Relaxed surfaces of Cu6Sn5 (C2/c)

Miller indices refer to the conventional cell with roughly a = 11.0 Å, b = 7.3 Å, c = 9.8 Å, beta = 98.8°. A slab's termination, or an adsorbate's site, needn't be the most stable one. Unless it was free, the lattice is the bulk crystal's, which may come from another functional.

A (112) slab with O2H added as an adsorbate (36 Cu, 1 H, 2 O and 30 Sn atoms), relaxed in RPBE with the first 38 atoms held:
69
Lattice="6.7519 0 0 0.2491 16.6036 0 0 0 24.6344" pbc="T T F"
Sn 4.59 7.434 6.127
Sn 3.194 14.091 6.059
Sn 0.442 10.925 6.168
Sn 1.772 4.166 6.32
Cu 2.511 9.176 6.278
Sn 5.696 0.749 6.389
Cu 0.199 8.409 7.206
Cu 4.799 9.96 7.196
Cu 2.227 6.765 7.289
Cu 1.328 1.627 7.363
Cu 6.165 3.306 7.438
Cu 4.14 5.042 7.41
Cu 2.811 11.624 7.412
Cu 0.886 13.299 7.475
Cu 5.498 14.859 7.522
Cu 3.562 16.48 7.515
Sn 3.713 2.452 8.245
Sn 6.6 5.914 8.248
Sn 5.295 12.311 8.435
Sn 1.076 15.818 8.474
Cu 3.199 14.088 8.762
Sn 2.466 9.201 8.861
Sn 5.783 9.03 9.595
Sn 0.539 2.437 9.849
Cu 5.152 4.204 9.84
Sn 3.021 5.976 9.802
Sn 1.691 12.261 10.006
Sn 4.696 15.91 10.07
Cu 2.886 3.411 10.846
Cu 0.692 5.002 10.892
Cu 6.061 11.453 11.04
Cu 4.14 13.228 11.031
Cu 0.067 0.041 11.103
Cu 4.898 1.816 11.094
Cu 5.479 6.634 11.067
Cu 2.228 14.936 11.067
Cu 3.515 8.267 11.242
Cu 1.321 9.858 11.289
Sn 2.51 1.003 12.128
Sn 6.505 13.972 12.059
Sn 1.177 7.293 12.319
Cu 5.801 9.073 12.283
Sn 3.662 10.835 12.284
Sn 5.189 4.233 12.52
Sn 1.707 4.042 13.346
Cu 1.269 15.761 13.37
Sn 5.696 0.919 13.63
Sn 3.374 14.034 13.654
Sn 4.335 7.343 13.853
Sn 0.489 10.813 13.885
Cu 0.89 13.387 14.617
Cu 5.697 15.003 14.611
Cu 1.394 1.631 14.698
Cu 6.801 8.221 14.697
Cu 4.786 9.949 14.685
Cu 3.558 16.563 14.654
Cu 1.949 6.49 14.821
Cu 2.873 11.623 14.772
Cu 6.123 3.289 14.922
Cu 3.968 4.822 14.853
Sn 5.257 12.503 15.734
Sn 2.426 9.078 15.795
Sn 3.795 2.295 16.002
Cu 1.625 4.131 15.979
Sn 6.29 5.845 15.957
Sn 1.23 15.793 16.072
O 2.394 3.178 17.585
O 3.092 4.118 18.525
H 2.894 3.656 19.362

A (112) slab with O2H added as an adsorbate (36 Cu, 1 H, 2 O and 30 Sn atoms), relaxed in RPBE with the first 38 atoms held:
69
Lattice="6.7519 0 0 0.2491 16.6036 0 0 0 24.6344" pbc="T T F"
Sn 4.59 7.434 6.127
Sn 3.194 14.091 6.059
Sn 0.442 10.925 6.168
Sn 1.772 4.166 6.32
Cu 2.511 9.176 6.278
Sn 5.696 0.749 6.389
Cu 0.199 8.409 7.206
Cu 4.799 9.96 7.196
Cu 2.227 6.765 7.289
Cu 1.328 1.627 7.363
Cu 6.165 3.306 7.438
Cu 4.14 5.042 7.41
Cu 2.811 11.624 7.412
Cu 0.886 13.299 7.475
Cu 5.498 14.859 7.522
Cu 3.562 16.48 7.515
Sn 3.713 2.452 8.245
Sn 6.6 5.914 8.248
Sn 5.295 12.311 8.435
Sn 1.076 15.818 8.474
Cu 3.199 14.088 8.762
Sn 2.466 9.201 8.861
Sn 5.783 9.03 9.595
Sn 0.539 2.437 9.849
Cu 5.152 4.204 9.84
Sn 3.021 5.976 9.802
Sn 1.691 12.261 10.006
Sn 4.696 15.91 10.07
Cu 2.886 3.411 10.846
Cu 0.692 5.002 10.892
Cu 6.061 11.453 11.04
Cu 4.14 13.228 11.031
Cu 0.067 0.041 11.103
Cu 4.898 1.816 11.094
Cu 5.479 6.634 11.067
Cu 2.228 14.936 11.067
Cu 3.515 8.267 11.242
Cu 1.321 9.858 11.289
Sn 2.51 1.002 12.126
Sn 6.513 13.969 12.056
Sn 1.183 7.292 12.329
Cu 5.805 9.063 12.285
Sn 3.667 10.83 12.284
Sn 5.177 4.251 12.529
Sn 1.677 4.05 13.309
Cu 1.279 15.763 13.375
Sn 5.701 0.911 13.659
Sn 3.384 14.03 13.652
Sn 4.337 7.34 13.863
Sn 0.489 10.807 13.89
Cu 0.9 13.376 14.618
Cu 5.715 14.991 14.614
Cu 1.391 1.61 14.73
Cu 6.804 8.215 14.708
Cu 4.788 9.945 14.687
Cu 3.579 16.552 14.66
Cu 1.953 6.487 14.838
Cu 2.875 11.618 14.768
Cu 6.15 3.283 14.917
Cu 3.97 4.838 14.897
Sn 5.257 12.5 15.737
Sn 2.43 9.078 15.803
Sn 3.783 2.326 15.917
Cu 1.664 4.103 15.934
Sn 6.306 5.831 15.965
Sn 1.273 15.747 16.078
O 3.411 2.522 18.026
O 2.227 3.429 18.052
H 1.537 2.803 18.349

A (010) slab with O added as an adsorbate (36 Cu, 1 O and 30 Sn atoms), relaxed in RPBE with the first 36 atoms held:
67
Lattice="10.0621 0 0 1.7077 11.1164 0 0 0 24.7537" pbc="T T F"
Sn 7.547 0 5.97
Sn 10.363 4.43 6.318
Sn 6.438 6.687 6.318
Cu 2.516 0 6.411
Sn 3.937 2.29 6.397
Sn 2.801 8.826 6.397
Cu 7.76 4.446 7.235
Cu 9.04 6.671 7.235
Cu 0.022 0.017 7.433
Cu 6.436 2.119 7.416
Cu 10.365 8.997 7.416
Cu 6.717 11.099 7.433
Cu 1.445 2.175 7.461
Cu 5.294 8.941 7.461
Cu 2.721 4.415 7.621
Cu 4.018 6.702 7.621
Sn 8.981 2.346 8.371
Sn 5.358 4.411 8.449
Sn 1.38 6.705 8.449
Sn 7.82 8.77 8.371
Cu 7.547 0 8.653
Sn 2.516 0 8.989
Sn 8.4 5.558 9.636
Sn 5.493 1.219 9.95
Sn 1.915 3.205 9.997
Cu 3.369 5.558 9.966
Sn 4.824 7.911 9.997
Sn 11.308 9.898 9.95
Cu 8.207 1.173 10.84
Cu 8.594 9.943 10.84
Cu 9.477 3.418 11.074
Cu 0.854 5.558 11.127
Cu 5.885 5.558 11.127
Cu 7.324 7.698 11.074
Cu 4.446 3.418 11.18
Cu 2.293 7.698 11.18
Cu 3.179 1.165 11.401
Cu 3.566 9.932 11.41
Sn 6.945 3.196 12.24
Sn 0.463 1.215 12.268
Cu 8.422 5.563 12.274
Sn 9.861 7.944 12.325
Sn 6.29 9.896 12.306
Sn 3.391 5.552 12.609
Sn 7.569 0.01 13.292
Cu 4.214 11.107 13.578
Sn 6.362 6.707 13.677
Sn 10.399 4.386 13.754
Sn 3.971 2.328 13.865
Sn 2.743 8.78 13.915
Cu 7.739 4.426 14.587
Cu 8.995 6.678 14.633
Cu 10.059 0.024 14.748
Cu 1.434 2.113 14.823
Cu 6.481 2.178 14.792
Cu 5.345 9.006 14.823
Cu 6.807 11.081 14.823
Cu 10.28 8.944 14.916
Cu 2.736 4.43 14.984
Cu 3.993 6.687 15.014
Sn 8.994 2.368 15.839
Cu 7.526 0.174 15.947
Sn 5.337 4.459 15.9
Sn 1.358 6.584 15.92
Sn 2.611 0.034 16.272
Sn 7.643 8.464 16.257
O 9.361 9.536 16.669

A (010) slab with O added as an adsorbate (36 Cu, 1 O and 30 Sn atoms), relaxed in RPBE with the first 36 atoms held:
67
Lattice="10.0621 0 0 1.7077 11.1164 0 0 0 24.7537" pbc="T T F"
Sn 7.547 0 5.97
Sn 10.363 4.43 6.318
Sn 6.438 6.687 6.318
Cu 2.516 0 6.411
Sn 3.937 2.29 6.397
Sn 2.801 8.826 6.397
Cu 7.76 4.446 7.235
Cu 9.04 6.671 7.235
Cu 0.022 0.017 7.433
Cu 6.436 2.119 7.416
Cu 10.365 8.997 7.416
Cu 6.717 11.099 7.433
Cu 1.445 2.175 7.461
Cu 5.294 8.941 7.461
Cu 2.721 4.415 7.621
Cu 4.018 6.702 7.621
Sn 8.981 2.346 8.371
Sn 5.358 4.411 8.449
Sn 1.38 6.705 8.449
Sn 7.82 8.77 8.371
Cu 7.547 0 8.653
Sn 2.516 0 8.989
Sn 8.4 5.558 9.636
Sn 5.493 1.219 9.95
Sn 1.915 3.205 9.997
Cu 3.369 5.558 9.966
Sn 4.824 7.911 9.997
Sn 11.308 9.898 9.95
Cu 8.207 1.173 10.84
Cu 8.594 9.943 10.84
Cu 9.477 3.418 11.074
Cu 0.854 5.558 11.127
Cu 5.885 5.558 11.127
Cu 7.324 7.698 11.074
Cu 4.446 3.418 11.18
Cu 2.293 7.698 11.18
Cu 3.184 1.161 11.423
Cu 3.575 9.958 11.399
Sn 6.939 3.209 12.233
Sn 9.847 7.897 12.232
Sn 0.494 1.211 12.254
Cu 8.394 5.553 12.289
Sn 6.262 9.912 12.305
Sn 3.392 5.53 12.607
Sn 7.501 0.015 13.244
Cu 4.231 11.109 13.684
Sn 10.412 4.381 13.767
Sn 6.433 6.686 13.833
Sn 2.805 8.715 13.797
Sn 4.001 2.333 13.856
Cu 7.799 4.4 14.631
Cu 9.055 6.699 14.619
Cu 5.339 8.917 14.742
Cu 10.338 8.933 14.746
Cu 11.738 11.076 14.682
Cu 5.184 0 14.829
Cu 1.461 2.078 14.811
Cu 6.529 2.191 14.801
Cu 2.72 4.42 15.013
Cu 3.993 6.626 15.015
Sn 9.028 2.259 15.816
Cu 9.359 11.062 15.817
Sn 5.347 4.412 15.935
Sn 1.396 6.677 15.919
Sn 7.963 8.764 16.27
O 6.082 10.003 16.378
Sn 4.052 10.832 16.443

A (010) slab with O added as an adsorbate (36 Cu, 1 O and 30 Sn atoms), relaxed in RPBE with the first 36 atoms held:
67
Lattice="10.0621 0 0 1.7077 11.1164 0 0 0 24.7537" pbc="T T F"
Sn 7.547 0 5.97
Sn 10.363 4.43 6.318
Sn 6.438 6.687 6.318
Cu 2.516 0 6.411
Sn 3.937 2.29 6.397
Sn 2.801 8.826 6.397
Cu 7.76 4.446 7.235
Cu 9.04 6.671 7.235
Cu 0.022 0.017 7.433
Cu 6.436 2.119 7.416
Cu 10.365 8.997 7.416
Cu 6.717 11.099 7.433
Cu 1.445 2.175 7.461
Cu 5.294 8.941 7.461
Cu 2.721 4.415 7.621
Cu 4.018 6.702 7.621
Sn 8.981 2.346 8.371
Sn 5.358 4.411 8.449
Sn 1.38 6.705 8.449
Sn 7.82 8.77 8.371
Cu 7.547 0 8.653
Sn 2.516 0 8.989
Sn 8.4 5.558 9.636
Sn 5.493 1.219 9.95
Sn 1.915 3.205 9.997
Cu 3.369 5.558 9.966
Sn 4.824 7.911 9.997
Sn 11.308 9.898 9.95
Cu 8.207 1.173 10.84
Cu 8.594 9.943 10.84
Cu 9.477 3.418 11.074
Cu 0.854 5.558 11.127
Cu 5.885 5.558 11.127
Cu 7.324 7.698 11.074
Cu 4.446 3.418 11.18
Cu 2.293 7.698 11.18
Cu 3.187 1.182 11.406
Cu 3.57 9.948 11.395
Sn 6.961 3.214 12.222
Sn 0.478 1.165 12.252
Cu 8.441 5.567 12.322
Sn 9.841 7.925 12.274
Sn 6.292 9.931 12.271
Sn 3.372 5.538 12.633
Sn 7.529 0.04 13.253
Cu 2.552 -0.001 13.591
Sn 10.408 4.254 13.678
Sn 6.486 6.716 13.781
Sn 2.836 8.77 13.803
Sn 3.931 2.387 13.905
Cu 7.751 4.402 14.603
Cu 9.157 6.658 14.74
Cu 5.075 0.021 14.825
Cu 1.423 2.076 14.847
Cu 6.457 2.204 14.791
Cu 5.403 8.998 14.801
Cu 10.346 9.011 14.764
Cu 11.764 11.103 14.804
Cu 4.106 6.7 15.004
Cu 2.67 4.518 15.113
O 10.879 5.597 15.473
Cu 7.539 0.034 15.835
Sn 7.895 8.817 15.845
Sn 8.97 2.293 15.859
Sn 5.314 4.444 15.924
Sn 1.763 7.265 16.343
Sn 4.211 11.052 16.27

A (010) slab (36 Cu and 30 Sn atoms), relaxed in RPBE with the first 36 atoms held:
66
Lattice="10.0621 0 0 1.7077 11.1164 0 0 0 24.7537" pbc="T T F"
Sn 7.547 0 5.97
Sn 10.363 4.43 6.318
Sn 6.438 6.687 6.318
Cu 2.516 0 6.411
Sn 3.937 2.29 6.397
Sn 2.801 8.826 6.397
Cu 7.76 4.446 7.235
Cu 9.04 6.671 7.235
Cu 0.022 0.017 7.433
Cu 6.436 2.119 7.416
Cu 10.365 8.997 7.416
Cu 6.717 11.099 7.433
Cu 1.445 2.175 7.461
Cu 5.294 8.941 7.461
Cu 2.721 4.415 7.621
Cu 4.018 6.702 7.621
Sn 8.981 2.346 8.371
Sn 5.358 4.411 8.449
Sn 1.38 6.705 8.449
Sn 7.82 8.77 8.371
Cu 7.547 0 8.653
Sn 2.516 0 8.989
Sn 8.4 5.558 9.636
Sn 5.493 1.219 9.95
Sn 1.915 3.205 9.997
Cu 3.369 5.558 9.966
Sn 4.824 7.911 9.997
Sn 11.308 9.898 9.95
Cu 8.207 1.173 10.84
Cu 8.594 9.943 10.84
Cu 9.477 3.418 11.074
Cu 0.854 5.558 11.127
Cu 5.885 5.558 11.127
Cu 7.324 7.698 11.074
Cu 4.446 3.418 11.18
Cu 2.293 7.698 11.18
Cu 3.177 1.174 11.404
Cu 3.562 9.945 11.404
Sn 6.947 3.21 12.24
Sn 9.857 7.906 12.249
Sn 0.466 1.212 12.284
Cu 8.398 5.558 12.287
Sn 6.273 9.903 12.287
Sn 3.371 5.561 12.612
Sn 7.547 0 13.256
Cu 2.521 0.006 13.586
Sn 10.399 4.41 13.788
Sn 6.417 6.714 13.803
Sn 3.963 2.353 13.87
Sn 2.789 8.772 13.869
Cu 7.764 4.414 14.62
Cu 9.05 6.704 14.627
Cu 5.069 0.021 14.815
Cu 1.413 2.118 14.818
Cu 6.485 2.179 14.787
Cu 10.329 8.947 14.791
Cu 5.341 9.009 14.823
Cu 11.749 11.102 14.806
Cu 2.729 4.446 15.01
Cu 4.018 6.676 15.006
Cu 9.258 11.11 15.834
Sn 8.978 2.292 15.855
Sn 5.339 4.436 15.925
Sn 1.407 6.688 15.922
Sn 7.834 8.817 15.879
Sn 2.537 0.008 16.27

A (010) slab with O2H added as an adsorbate (36 Cu, 1 H, 2 O and 30 Sn atoms), relaxed in RPBE with the first 36 atoms held:
69
Lattice="10.0621 0 0 1.7077 11.1164 0 0 0 24.7537" pbc="T T F"
Sn 7.547 0 5.97
Sn 10.363 4.43 6.318
Sn 6.438 6.687 6.318
Cu 2.516 0 6.411
Sn 3.937 2.29 6.397
Sn 2.801 8.826 6.397
Cu 7.76 4.446 7.235
Cu 9.04 6.671 7.235
Cu 0.022 0.017 7.433
Cu 6.436 2.119 7.416
Cu 10.365 8.997 7.416
Cu 6.717 11.099 7.433
Cu 1.445 2.175 7.461
Cu 5.294 8.941 7.461
Cu 2.721 4.415 7.621
Cu 4.018 6.702 7.621
Sn 8.981 2.346 8.371
Sn 5.358 4.411 8.449
Sn 1.38 6.705 8.449
Sn 7.82 8.77 8.371
Cu 7.547 0 8.653
Sn 2.516 0 8.989
Sn 8.4 5.558 9.636
Sn 5.493 1.219 9.95
Sn 1.915 3.205 9.997
Cu 3.369 5.558 9.966
Sn 4.824 7.911 9.997
Sn 11.308 9.898 9.95
Cu 8.207 1.173 10.84
Cu 8.594 9.943 10.84
Cu 9.477 3.418 11.074
Cu 0.854 5.558 11.127
Cu 5.885 5.558 11.127
Cu 7.324 7.698 11.074
Cu 4.446 3.418 11.18
Cu 2.293 7.698 11.18
Cu 3.174 1.174 11.402
Cu 3.564 9.948 11.402
Sn 6.953 3.209 12.24
Sn 9.851 7.91 12.226
Sn 0.454 1.213 12.293
Cu 8.42 5.565 12.293
Sn 6.272 9.902 12.28
Sn 3.4 5.565 12.616
Sn 7.539 0.012 13.333
Cu 2.516 0.007 13.589
Sn 6.345 6.69 13.695
Sn 10.384 4.424 13.808
Sn 3.954 2.355 13.869
Sn 2.772 8.781 13.873
Cu 7.735 4.446 14.609
Cu 9.024 6.73 14.635
Cu 10.299 8.953 14.73
Cu 5.061 0.006 14.786
Cu 1.405 2.121 14.811
Cu 6.473 2.195 14.777
Cu 5.318 9.013 14.816
Cu 11.729 11.115 14.82
Cu 2.721 4.456 15.005
Cu 4.003 6.691 15.032
Sn 8.98 2.349 15.853
Sn 5.33 4.447 15.924
Sn 1.393 6.708 15.924
Sn 7.775 8.789 15.906
Cu 7.544 0.089 15.962
Sn 4.199 11.113 16.282
O 8.616 10.099 17.545
H 10.441 9.531 17.893
O 9.629 9.469 18.438

A (010) slab with O2H added as an adsorbate (36 Cu, 1 H, 2 O and 30 Sn atoms), relaxed in RPBE with the first 36 atoms held:
69
Lattice="10.0621 0 0 1.7077 11.1164 0 0 0 24.7537" pbc="T T F"
Sn 7.547 0 5.97
Sn 10.363 4.43 6.318
Sn 6.438 6.687 6.318
Cu 2.516 0 6.411
Sn 3.937 2.29 6.397
Sn 2.801 8.826 6.397
Cu 7.76 4.446 7.235
Cu 9.04 6.671 7.235
Cu 0.022 0.017 7.433
Cu 6.436 2.119 7.416
Cu 10.365 8.997 7.416
Cu 6.717 11.099 7.433
Cu 1.445 2.175 7.461
Cu 5.294 8.941 7.461
Cu 2.721 4.415 7.621
Cu 4.018 6.702 7.621
Sn 8.981 2.346 8.371
Sn 5.358 4.411 8.449
Sn 1.38 6.705 8.449
Sn 7.82 8.77 8.371
Cu 7.547 0 8.653
Sn 2.516 0 8.989
Sn 8.4 5.558 9.636
Sn 5.493 1.219 9.95
Sn 1.915 3.205 9.997
Cu 3.369 5.558 9.966
Sn 4.824 7.911 9.997
Sn 11.308 9.898 9.95
Cu 8.207 1.173 10.84
Cu 8.594 9.943 10.84
Cu 9.477 3.418 11.074
Cu 0.854 5.558 11.127
Cu 5.885 5.558 11.127
Cu 7.324 7.698 11.074
Cu 4.446 3.418 11.18
Cu 2.293 7.698 11.18
Cu 3.177 1.17 11.406
Cu 3.567 9.943 11.403
Sn 6.949 3.205 12.245
Sn 9.858 7.914 12.246
Sn 0.459 1.204 12.289
Cu 8.398 5.568 12.292
Sn 6.279 9.91 12.285
Sn 3.373 5.559 12.616
Sn 7.548 0.024 13.304
Cu 4.223 11.104 13.593
Sn 10.381 4.395 13.782
Sn 6.363 6.685 13.774
Sn 3.958 2.336 13.875
Sn 2.768 8.765 13.873
Cu 7.741 4.418 14.62
Cu 9.027 6.695 14.626
Cu 5.061 0 14.832
Cu 1.406 2.104 14.816
Cu 6.475 2.173 14.799
Cu 10.303 8.946 14.779
Cu 5.324 8.996 14.822
Cu 11.737 11.098 14.819
Cu 2.71 4.437 15.006
Cu 3.986 6.668 15.033
Cu 7.546 0.009 15.922
Sn 8.976 2.315 15.858
Sn 5.321 4.424 15.939
Sn 1.376 6.683 15.923
Sn 7.813 8.791 15.871
Sn 4.225 11.109 16.286
O 8.09 8.996 17.995
O 8.792 10.305 18.096
H 8.073 10.86 18.459

A (112) slab with N added as an adsorbate (24 Cu, 1 N and 20 Sn atoms), relaxed in RPBE with the first 22 atoms held:
45
Lattice="6.7519 0 0 0.2491 16.6036 0 0 0 20.9057" pbc="T T F"
Sn 3.278 13.939 5.923
Sn 4.543 7.379 6.034
Sn 0.461 10.905 6.029
Cu 2.502 9.145 6.262
Sn 5.659 0.748 6.469
Sn 1.711 4.167 6.594
Cu 0.195 8.402 7.082
Cu 4.804 9.912 7.095
Cu 2.216 6.778 7.428
Cu 2.828 11.565 7.398
Cu 0.923 13.23 7.352
Cu 5.486 14.811 7.431
Cu 1.28 1.599 7.502
Cu 4.089 5.041 7.481
Cu 3.541 16.416 7.471
Cu 6.121 3.283 7.57
Sn 6.486 6.022 8.244
Sn 3.679 2.395 8.33
Sn 5.367 12.248 8.331
Sn 1.09 15.701 8.338
Cu 3.238 13.982 8.609
Sn 2.498 9.193 8.865
Sn 5.804 9.064 9.547
Cu 5.156 4.327 9.928
Sn 0.537 2.58 9.984
Sn 3.025 6.077 9.999
Sn 1.799 12.27 10.149
Sn 4.683 15.857 10.069
Cu 2.911 3.486 10.835
Cu 2.223 15.003 10.839
Cu 0.092 0.087 10.895
Cu 4.848 1.86 10.86
Cu 4.21 13.226 10.948
Cu 6.072 11.524 10.981
Cu 0.788 5.009 11.053
Cu 5.453 6.772 11.13
Cu 3.457 8.391 11.32
Cu 1.309 9.863 11.274
Sn 6.611 14.13 11.84
Sn 2.484 0.948 11.874
Cu 5.776 9.214 12.169
Sn 3.702 10.913 12.398
N 6.594 5.905 12.495
Sn 5.206 4.32 12.766
Sn 1.156 7.571 12.892

A (112) slab with N added as an adsorbate (24 Cu, 1 N and 20 Sn atoms), relaxed in RPBE with the first 22 atoms held:
45
Lattice="6.7519 0 0 0.2491 16.6036 0 0 0 20.9057" pbc="T T F"
Sn 3.278 13.939 5.923
Sn 4.543 7.379 6.034
Sn 0.461 10.905 6.029
Cu 2.502 9.145 6.262
Sn 5.659 0.748 6.469
Sn 1.711 4.167 6.594
Cu 0.195 8.402 7.082
Cu 4.804 9.912 7.095
Cu 2.216 6.778 7.428
Cu 2.828 11.565 7.398
Cu 0.923 13.23 7.352
Cu 5.486 14.811 7.431
Cu 1.28 1.599 7.502
Cu 4.089 5.041 7.481
Cu 3.541 16.416 7.471
Cu 6.121 3.283 7.57
Sn 6.486 6.022 8.244
Sn 3.679 2.395 8.33
Sn 5.367 12.248 8.331
Sn 1.09 15.701 8.338
Cu 3.238 13.982 8.609
Sn 2.498 9.193 8.865
Sn 5.824 9.096 9.524
Cu 5.035 4.315 9.874
Sn 0.57 2.384 9.991
Sn 2.841 5.956 10.043
Sn 4.685 15.862 10.137
Sn 1.87 12.197 10.181
Cu 5.503 6.722 10.937
Cu 4.267 13.174 10.922
Cu 2.265 14.91 10.864
Cu 2.84 3.37 10.952
Cu 6.125 11.457 10.995
Cu 0.369 16.537 10.955
Cu 4.854 1.803 11.152
Cu 0.606 4.901 11.235
Cu 3.491 8.299 11.292
Cu 1.365 9.814 11.33
N 6.015 3.41 11.499
Sn 6.635 14.025 11.853
Sn 2.476 0.828 12.018
Cu 5.806 9.068 12.125
Sn 1.114 7.308 12.387
Sn 3.787 10.838 12.392
Sn 4.693 4.67 12.678

A (112) slab (24 Cu and 20 Sn atoms), relaxed in RPBE with the first 22 atoms held:
44
Lattice="6.7519 0 0 0.2491 16.6036 0 0 0 20.9057" pbc="T T F"
Sn 3.278 13.939 5.923
Sn 4.543 7.379 6.034
Sn 0.461 10.905 6.029
Cu 2.502 9.145 6.262
Sn 5.659 0.748 6.469
Sn 1.711 4.167 6.594
Cu 0.195 8.402 7.082
Cu 4.804 9.912 7.095
Cu 2.216 6.778 7.428
Cu 2.828 11.565 7.398
Cu 0.923 13.23 7.352
Cu 5.486 14.811 7.431
Cu 1.28 1.599 7.502
Cu 4.089 5.041 7.481
Cu 3.541 16.416 7.471
Cu 6.121 3.283 7.57
Sn 6.486 6.022 8.244
Sn 3.679 2.395 8.33
Sn 5.367 12.248 8.331
Sn 1.09 15.701 8.338
Cu 3.238 13.982 8.609
Sn 2.498 9.193 8.865
Sn 5.854 9.058 9.553
Cu 5.11 4.272 9.803
Sn 0.509 2.542 10.063
Sn 2.978 6.004 10.081
Sn 4.674 15.848 10.08
Sn 1.862 12.236 10.201
Cu 2.223 14.968 10.842
Cu 0.064 0.04 10.919
Cu 4.814 1.833 10.943
Cu 4.263 13.202 10.927
Cu 2.862 3.436 10.996
Cu 5.519 6.68 11.03
Cu 6.131 11.469 10.997
Cu 0.674 5.023 11.059
Cu 3.547 8.342 11.312
Cu 1.404 9.841 11.334
Sn 6.632 14.079 11.844
Sn 2.444 0.89 11.931
Cu 5.851 9.095 12.155
Sn 1.151 7.339 12.417
Sn 3.804 10.865 12.405
Sn 5.088 4.289 12.495

A (112) slab with H added as an adsorbate (36 Cu, 1 H and 30 Sn atoms), relaxed in RPBE with the first 38 atoms held:
67
Lattice="6.7519 0 0 0.2491 16.6036 0 0 0 24.6344" pbc="T T F"
Sn 4.59 7.434 6.127
Sn 3.194 14.091 6.059
Sn 0.442 10.925 6.168
Sn 1.772 4.166 6.32
Cu 2.511 9.176 6.278
Sn 5.696 0.749 6.389
Cu 0.199 8.409 7.206
Cu 4.799 9.96 7.196
Cu 2.227 6.765 7.289
Cu 1.328 1.627 7.363
Cu 6.165 3.306 7.438
Cu 4.14 5.042 7.41
Cu 2.811 11.624 7.412
Cu 0.886 13.299 7.475
Cu 5.498 14.859 7.522
Cu 3.562 16.48 7.515
Sn 3.713 2.452 8.245
Sn 6.6 5.914 8.248
Sn 5.295 12.311 8.435
Sn 1.076 15.818 8.474
Cu 3.199 14.088 8.762
Sn 2.466 9.201 8.861
Sn 5.783 9.03 9.595
Sn 0.539 2.437 9.849
Cu 5.152 4.204 9.84
Sn 3.021 5.976 9.802
Sn 1.691 12.261 10.006
Sn 4.696 15.91 10.07
Cu 2.886 3.411 10.846
Cu 0.692 5.002 10.892
Cu 6.061 11.453 11.04
Cu 4.14 13.228 11.031
Cu 0.067 0.041 11.103
Cu 4.898 1.816 11.094
Cu 5.479 6.634 11.067
Cu 2.228 14.936 11.067
Cu 3.515 8.267 11.242
Cu 1.321 9.858 11.289
Sn 2.516 1.005 12.135
Sn 6.518 13.972 12.057
Sn 1.197 7.285 12.336
Cu 5.805 9.054 12.286
Sn 3.672 10.827 12.281
Sn 5.203 4.231 12.552
Sn 1.773 4.083 13.224
Cu 1.239 15.816 13.407
Sn 5.642 0.946 13.635
Sn 3.384 14.057 13.649
Sn 4.354 7.328 13.889
Sn 0.492 10.793 13.886
Cu 0.883 13.351 14.586
Cu 5.728 15.009 14.614
Cu 6.816 8.219 14.703
Cu 4.784 9.946 14.686
Cu 3.584 16.567 14.66
Cu 1.379 1.57 14.803
Cu 2.877 11.632 14.76
Cu 1.966 6.461 14.858
Cu 6.161 3.281 14.964
Cu 4.009 4.818 14.958
Sn 5.26 12.501 15.725
Cu 1.702 4.061 15.828
Sn 2.432 9.077 15.806
Sn 3.816 2.288 15.979
H 0.695 2.681 15.994
Sn 6.346 5.863 16.016
Sn 1.42 15.566 16.092

A (112) slab with H added as an adsorbate (36 Cu, 1 H and 30 Sn atoms), relaxed in RPBE with the first 38 atoms held:
67
Lattice="6.7519 0 0 0.2491 16.6036 0 0 0 24.6344" pbc="T T F"
Sn 4.59 7.434 6.127
Sn 3.194 14.091 6.059
Sn 0.442 10.925 6.168
Sn 1.772 4.166 6.32
Cu 2.511 9.176 6.278
Sn 5.696 0.749 6.389
Cu 0.199 8.409 7.206
Cu 4.799 9.96 7.196
Cu 2.227 6.765 7.289
Cu 1.328 1.627 7.363
Cu 6.165 3.306 7.438
Cu 4.14 5.042 7.41
Cu 2.811 11.624 7.412
Cu 0.886 13.299 7.475
Cu 5.498 14.859 7.522
Cu 3.562 16.48 7.515
Sn 3.713 2.452 8.245
Sn 6.6 5.914 8.248
Sn 5.295 12.311 8.435
Sn 1.076 15.818 8.474
Cu 3.199 14.088 8.762
Sn 2.466 9.201 8.861
Sn 5.783 9.03 9.595
Sn 0.539 2.437 9.849
Cu 5.152 4.204 9.84
Sn 3.021 5.976 9.802
Sn 1.691 12.261 10.006
Sn 4.696 15.91 10.07
Cu 2.886 3.411 10.846
Cu 0.692 5.002 10.892
Cu 6.061 11.453 11.04
Cu 4.14 13.228 11.031
Cu 0.067 0.041 11.103
Cu 4.898 1.816 11.094
Cu 5.479 6.634 11.067
Cu 2.228 14.936 11.067
Cu 3.515 8.267 11.242
Cu 1.321 9.858 11.289
Sn 2.508 0.995 12.116
Sn 6.539 13.936 12.111
Sn 1.177 7.309 12.327
Cu 5.775 9.07 12.292
Sn 3.637 10.86 12.33
Sn 5.16 4.241 12.531
Sn 1.735 4.081 13.27
Cu 1.285 15.75 13.416
Sn 3.457 14.085 13.554
Sn 5.652 0.935 13.692
Sn 0.481 10.82 13.824
Sn 4.354 7.348 13.893
Cu 5.724 14.998 14.647
Cu 1.408 1.681 14.673
Cu 6.799 8.226 14.716
Cu 4.771 9.975 14.708
Cu 3.543 16.561 14.675
Cu 1.964 6.492 14.827
Cu 0.97 13.448 14.77
Cu 6.152 3.296 14.918
Cu 4.002 4.848 14.924
Cu 2.858 11.671 14.873
Sn 5.303 12.499 15.707
Sn 2.413 9.07 15.798
H 2.046 12.766 15.825
Cu 1.694 4.09 15.858
Sn 3.765 2.329 15.965
Sn 6.358 5.821 16.005
Sn 1.099 15.999 16.119
